Relaxed structures: Cmcm TiSi2(010) on P-62m CaAgAs(10-10)

10 cells of TiSi2(010) on 4 of CaAgAs(10-10), with [001] along [1-210]; the film is strained by +0.8% and −3.1% in the plane and +1.1% along its normal. The learned potential PET-MAD placed the film on the substrate, for up to three pairs of terminations. DFT then relaxed up to 6 Å on each side of the interface, with the rest of the substrate held and the rest of the film rigid, and the same atoms of each slab alone.

The interface (Ag48As48Ca48Si80Ti40), relaxed in r2SCAN+rVV10:
264
Lattice="0 7.1804 0 -17.0567 0 0 0 0 50.4" pbc="T T F"
Ag -14.928 1.228 6.785
Ag -10.664 1.228 6.785
Ag -6.4 1.228 6.785
Ag -2.136 1.228 6.785
As -14.923 3.754 7.014
As -10.658 3.754 7.014
As -6.394 3.754 7.014
As -2.13 3.754 7.014
Ca -17.055 5.638 7.381
Ca -12.79 5.638 7.381
Ca -8.526 5.638 7.381
Ca -4.262 5.638 7.381
Ca -12.796 2.271 8.611
Ca -8.531 2.271 8.611
Ca -4.267 2.271 8.611
Ca -0.003 2.271 8.611
As -14.925 7.157 9.056
As -10.661 7.157 9.056
As -6.397 7.157 9.056
As -2.133 7.157 9.056
Ag -14.928 4.495 9.609
Ag -10.664 4.495 9.609
Ag -6.4 4.495 9.609
Ag -2.136 4.495 9.609
Ag -14.924 1.818 11.135
Ag -10.659 1.818 11.135
Ag -6.395 1.818 11.135
Ag -2.131 1.818 11.135
Ca -12.793 6.577 11.115
Ca -8.529 6.577 11.115
Ca -4.265 6.577 11.115
Ca -0.001 6.577 11.115
As -12.793 3.613 11.19
As -8.529 3.613 11.19
As -4.265 3.613 11.19
As -0.001 3.613 11.19
Ag -14.925 4.486 12.665
Ag -10.66 4.486 12.665
Ag -6.396 4.486 12.665
Ag -2.132 4.486 12.665
As -14.925 0 13.186
As -10.66 0 13.186
As -6.396 0 13.186
As -2.132 0 13.186
Ca -12.793 2.104 13.686
Ca -8.528 2.104 13.686
Ca -4.264 2.104 13.686
Ca 0 2.104 13.686
Ca -12.793 5.695 14.758
Ca -8.528 5.695 14.758
Ca -4.264 5.695 14.758
Ca 0 5.695 14.758
As -14.925 3.59 15.258
As -10.66 3.59 15.258
As -6.396 3.59 15.258
As -2.132 3.59 15.258
Ag -14.925 0.896 15.78
Ag -10.66 0.896 15.78
Ag -6.396 0.896 15.78
Ag -2.132 0.896 15.78
As -12.793 0 17.331
As -8.528 0 17.331
As -4.264 0 17.331
As 0 0 17.331
Ca -12.793 2.971 17.331
Ca -8.528 2.971 17.331
Ca -4.264 2.971 17.331
Ca 0 2.971 17.331
Ag -14.925 5.388 17.331
Ag -10.66 5.388 17.331
Ag -6.396 5.388 17.331
Ag -2.132 5.388 17.331
Ag -14.925 0.896 18.883
Ag -10.66 0.896 18.883
Ag -6.396 0.896 18.883
Ag -2.132 0.896 18.883
As -14.925 3.59 19.404
As -10.66 3.59 19.404
As -6.396 3.59 19.404
As -2.132 3.59 19.404
Ca -12.793 5.695 19.905
Ca -8.528 5.695 19.905
Ca -4.264 5.695 19.905
Ca 0 5.695 19.905
Ca -12.793 2.104 20.976
Ca -8.528 2.104 20.976
Ca -4.264 2.104 20.976
Ca 0 2.104 20.976
As -14.925 0 21.477
As -10.66 0 21.477
As -6.396 0 21.477
As -2.132 0 21.477
Ag -14.925 4.486 21.998
Ag -10.66 4.486 21.998
Ag -6.396 4.486 21.998
Ag -2.132 4.486 21.998
Ag -14.925 1.798 23.55
Ag -10.66 1.798 23.55
Ag -6.396 1.798 23.55
Ag -2.132 1.798 23.55
As -12.793 3.59 23.55
As -8.528 3.59 23.55
As -4.264 3.59 23.55
As 0 3.59 23.55
Ca -12.793 6.562 23.55
Ca -8.528 6.562 23.55
Ca -4.264 6.562 23.55
Ca 0 6.562 23.55
Ag -14.925 4.486 25.101
Ag -10.66 4.486 25.101
Ag -6.396 4.486 25.101
Ag -2.132 4.486 25.101
As -14.916 0.008 25.6
As -10.657 0.027 25.633
As -6.396 0.015 25.617
As -2.132 7.177 25.571
Ca -17.047 2.097 26.105
Ca -12.793 2.118 26.116
Ca -8.521 2.117 26.123
Ca -4.267 2.104 26.1
Ca -0.003 5.678 27.143
Ca -12.807 5.729 27.189
Ca -8.513 5.742 27.19
Ca -4.246 5.69 27.162
As -14.912 3.643 27.72
As -6.394 3.642 27.71
As -2.132 3.619 27.687
As -10.655 3.657 27.675
Ag -2.15 0.886 28.118
Ag -14.885 0.895 28.196
Ag -6.402 0.903 28.239
Ag -10.656 0.958 28.268
As -0.025 0.064 29.539
As -4.216 0.028 29.616
Ca -17.049 2.918 29.584
Ca -4.283 2.922 29.61
As -12.786 0.063 29.703
As -8.525 0.105 29.715
Ca -12.73 3.016 29.655
Ca -8.556 3.054 29.66
Ag -10.649 5.465 29.739
Ag -6.29 5.415 29.911
Ag -15.109 5.413 30.09
Ag -2.05 5.423 30.147
Ti -10.469 0.456 31.794
Ti -7.068 0.494 31.893
Ti -13.875 0.51 31.983
Ti -3.635 0.505 32.027
Ti -0.235 0.491 32.008
Ti -10.485 4.07 32.241
Ti -13.899 4.086 32.31
Ti -7.032 4.061 32.29
Ti -3.647 4.154 32.266
Ti -0.224 4.171 32.262
Si -1.932 2.348 32.372
Si -8.763 5.835 32.412
Si -15.608 2.314 32.494
Si -12.165 2.293 32.543
Si -8.778 2.291 32.54
Si -5.33 2.302 32.535
Si -12.169 5.862 32.522
Si -5.384 5.902 32.625
Si -15.556 5.917 32.701
Si -1.944 5.928 32.731
Si -8.77 0.47 34.034
Si -12.163 0.497 34.09
Si -5.357 0.527 34.154
Si -15.582 0.554 34.184
Si -1.937 0.589 34.164
Si -15.59 4.078 34.241
Si -12.167 4.091 34.221
Si -8.769 4.105 34.184
Si -5.348 4.086 34.239
Si -1.937 4.062 34.206
Ti -10.46 2.275 34.841
Ti -7.072 2.283 34.845
Ti -10.467 5.905 34.846
Ti -7.059 5.91 34.846
Ti -13.866 2.293 34.862
Ti -3.656 2.301 34.873
Ti -0.227 2.303 34.876
Ti -13.879 5.914 34.861
Ti -3.636 5.918 34.872
Ti -0.239 5.922 34.875
Si -13.873 0.515 36.819
Si -10.466 0.508 36.811
Si -7.06 0.512 36.812
Si -3.648 0.518 36.827
Si -0.233 0.519 36.832
Si -13.878 4.106 36.835
Si -10.466 4.103 36.83
Si -7.059 4.104 36.829
Si -3.643 4.11 36.836
Si -0.235 4.112 36.839
Si -15.582 2.307 36.883
Si -12.166 2.303 36.873
Si -8.765 2.3 36.865
Si -5.355 2.306 36.878
Si -1.94 2.307 36.882
Si -15.581 5.909 36.886
Si -12.167 5.904 36.874
Si -8.764 5.903 36.87
Si -5.355 5.906 36.878
Si -1.941 5.911 36.885
Ti -15.585 0.514 38.843
Ti -12.173 0.514 38.843
Ti -8.762 0.514 38.843
Ti -5.351 0.514 38.843
Ti -1.939 0.514 38.843
Ti -15.585 4.105 38.843
Ti -12.173 4.105 38.843
Ti -8.762 4.105 38.843
Ti -5.351 4.105 38.843
Ti -1.939 4.105 38.843
Si -13.88 2.309 39.487
Si -10.468 2.309 39.487
Si -7.057 2.309 39.487
Si -3.646 2.309 39.487
Si -0.234 2.309 39.487
Si -13.88 5.899 39.487
Si -10.468 5.899 39.487
Si -7.057 5.899 39.487
Si -3.646 5.899 39.487
Si -0.234 5.899 39.487
Si -13.881 0.516 41.079
Si -10.47 0.516 41.079
Si -7.059 0.516 41.079
Si -3.647 0.516 41.079
Si -0.236 0.516 41.079
Si -13.881 4.107 41.079
Si -10.47 4.107 41.079
Si -7.059 4.107 41.079
Si -3.647 4.107 41.079
Si -0.236 4.107 41.079
Ti -15.586 2.311 41.621
Ti -12.175 2.311 41.621
Ti -8.764 2.311 41.621
Ti -5.352 2.311 41.621
Ti -1.941 2.311 41.621
Ti -15.586 5.902 41.621
Ti -12.175 5.902 41.621
Ti -8.764 5.902 41.621
Ti -5.352 5.902 41.621
Ti -1.941 5.902 41.621
Si -15.586 0.523 43.644
Si -12.175 0.523 43.644
Si -8.763 0.523 43.644
Si -5.352 0.523 43.644
Si -1.941 0.523 43.644
Si -15.586 4.113 43.644
Si -12.175 4.113 43.644
Si -8.763 4.113 43.644
Si -5.352 4.113 43.644
Si -1.941 4.113 43.644
Si -13.883 2.314 43.669
Si -10.471 2.314 43.669
Si -7.06 2.314 43.669
Si -3.648 2.314 43.669
Si -0.237 2.314 43.669
Si -13.883 5.904 43.669
Si -10.471 5.904 43.669
Si -7.06 5.904 43.669
Si -3.648 5.904 43.669
Si -0.237 5.904 43.669
